Relaxed structures: Ni2SnSb

In Ni2SnSb, a fraction x of the Ni atoms was replaced by Cu. Every composition used one cell of 12 atoms with 6 of these sites, and the atoms and the lattice relaxed.

Ni2SnSb (P-6m2), relaxed in optB86b-vdW (VASP):
{"group": "P-6m2", "cell": {"a": 3.945, "c": 5.093}, "sites": [["Ni", "2g", 0, 0, 0.2524], ["Sb", "1d", "1/3", "2/3", 0.5], ["Sn", "1e", "2/3", "1/3", 0]]}

Ni2SnSb (P-6m2), relaxed in HISS+SOC (our DFT code):
{"group": "P-6m2", "cell": {"a": 3.84, "c": 5.187}, "sites": [["Ni", "2g", 0, 0, 0.2538], ["Sb", "1f", "2/3", "1/3", 0.5], ["Sn", "1c", "1/3", "2/3", 0]]}

Ni2SnSb (P-6m2), relaxed in WC (SIESTA):
{"group": "P-6m2", "cell": {"a": 3.94, "c": 5.005}, "sites": [["Ni", "2g", 0, 0, 0.2517], ["Sb", "1f", "2/3", "1/3", 0.5], ["Sn", "1c", "1/3", "2/3", 0]]}

Cu2Ni4Sn3Sb3 (R32), relaxed in PBEsol (our DFT code):
{"group": "R32", "cell": {"a": 6.877, "c": 15.144}, "sites": [["Cu", "6c", 0, 0, 0.2505], ["Ni", "6c", 0, 0, 0.0878], ["Ni", "6c", 0, 0, 0.4148], ["Sb", "9e", 0, 0.6753, 0.5], ["Sn", "9d", 0, 0.323, 0]]}

Cu4Ni2Sn3Sb3 (R32), relaxed in PBEsol (our DFT code):
{"group": "R32", "cell": {"a": 7.04, "c": 14.986}, "sites": [["Cu", "6c", 0, 0, 0.081], ["Cu", "6c", 0, 0, 0.4191], ["Ni", "6c", 0, 0, 0.2488], ["Sb", "9e", 0, 0.658, 0.5], ["Sn", "9d", 0, 0.3425, 0]]}

Cu4Ni2Sn3Sb3 (R32), relaxed in optB86b-vdW (VASP):
{"group": "R32", "cell": {"a": 7.111, "c": 15.169}, "sites": [["Cu", "6c", 0, 0, 0.0809], ["Cu", "6c", 0, 0, 0.4191], ["Ni", "6c", 0, 0, 0.249], ["Sb", "9e", 0, 0.6576, 0.5], ["Sn", "9d", 0, 0.3429, 0]]}

Cu4Ni2Sn3Sb3 (R32), relaxed in HSE06 (our DFT code):
{"group": "R32", "cell": {"a": 7.073, "c": 15.184}, "sites": [["Cu", "6c", 0, 0, 0.0809], ["Cu", "6c", 0, 0, 0.4198], ["Ni", "6c", 0, 0, 0.2488], ["Sb", "9e", 0, 0.6569, 0.5], ["Sn", "9d", 0, 0.3442, 0]]}

Cu4Ni2Sn3Sb3 (R32), relaxed in HISS+SOC (our DFT code):
{"group": "R32", "cell": {"a": 7.036, "c": 15.144}, "sites": [["Cu", "6c", 0, 0, 0.0809], ["Cu", "6c", 0, 0, 0.42], ["Ni", "6c", 0, 0, 0.249], ["Sb", "9e", 0, 0.6568, 0.5], ["Sn", "9d", 0, 0.3446, 0]]}

Cu4Ni2Sn3Sb3 (R32), relaxed in WC (SIESTA):
{"group": "R32", "cell": {"a": 7.074, "c": 15.012}, "sites": [["Cu", "6c", 0, 0, 0.0806], ["Cu", "6c", 0, 0, 0.4186], ["Ni", "6c", 0, 0, 0.2492], ["Sb", "9e", 0, 0.6579, 0.5], ["Sn", "9d", 0, 0.3423, 0]]}

Cu5NiSn3Sb3 (R3), relaxed in PBEsol (our DFT code):
{"group": "R3", "cell": {"a": 7.11, "c": 15.025}, "sites": [["Cu", "3a", 0, 0, 0.0839], ["Cu", "3a", 0, 0, 0.25], ["Cu", "3a", 0, 0, 0.4166], ["Cu", "3a", 0, 0, 0.5806], ["Cu", "3a", 0, 0, 0.9193], ["Ni", "3a", 0, 0, 0.7512], ["Sb", "9b", 0.0009, 0.6739, 0.8305], ["Sn", "9b", 0.0083, 0.3408, 0.3357]]}

Cu2SnSb (P-6m2), relaxed in optB86b-vdW (VASP):
{"group": "P-6m2", "cell": {"a": 4.191, "c": 5.063}, "sites": [["Cu", "2g", 0, 0, 0.2504], ["Sb", "1d", "1/3", "2/3", 0.5], ["Sn", "1e", "2/3", "1/3", 0]]}

Cu2SnSb (P-6m2), relaxed in TM (VASP):
{"group": "P-6m2", "cell": {"a": 4.128, "c": 4.982}, "sites": [["Cu", "2g", 0, 0, 0.2505], ["Sb", "1d", "1/3", "2/3", 0.5], ["Sn", "1e", "2/3", "1/3", 0]]}

Cu2SnSb (P-6m2), relaxed in HSE06 (our DFT code):
{"group": "P-6m2", "cell": {"a": 4.186, "c": 5.08}, "sites": [["Cu", "2g", 0, 0, 0.2518], ["Sb", "1d", "1/3", "2/3", 0.5], ["Sn", "1e", "2/3", "1/3", 0]]}

Cu2SnSb (P-6m2), relaxed in HISS+SOC (our DFT code):
{"group": "P-6m2", "cell": {"a": 4.169, "c": 5.074}, "sites": [["Cu", "2g", 0, 0, 0.252], ["Sb", "1f", "2/3", "1/3", 0.5], ["Sn", "1c", "1/3", "2/3", 0]]}
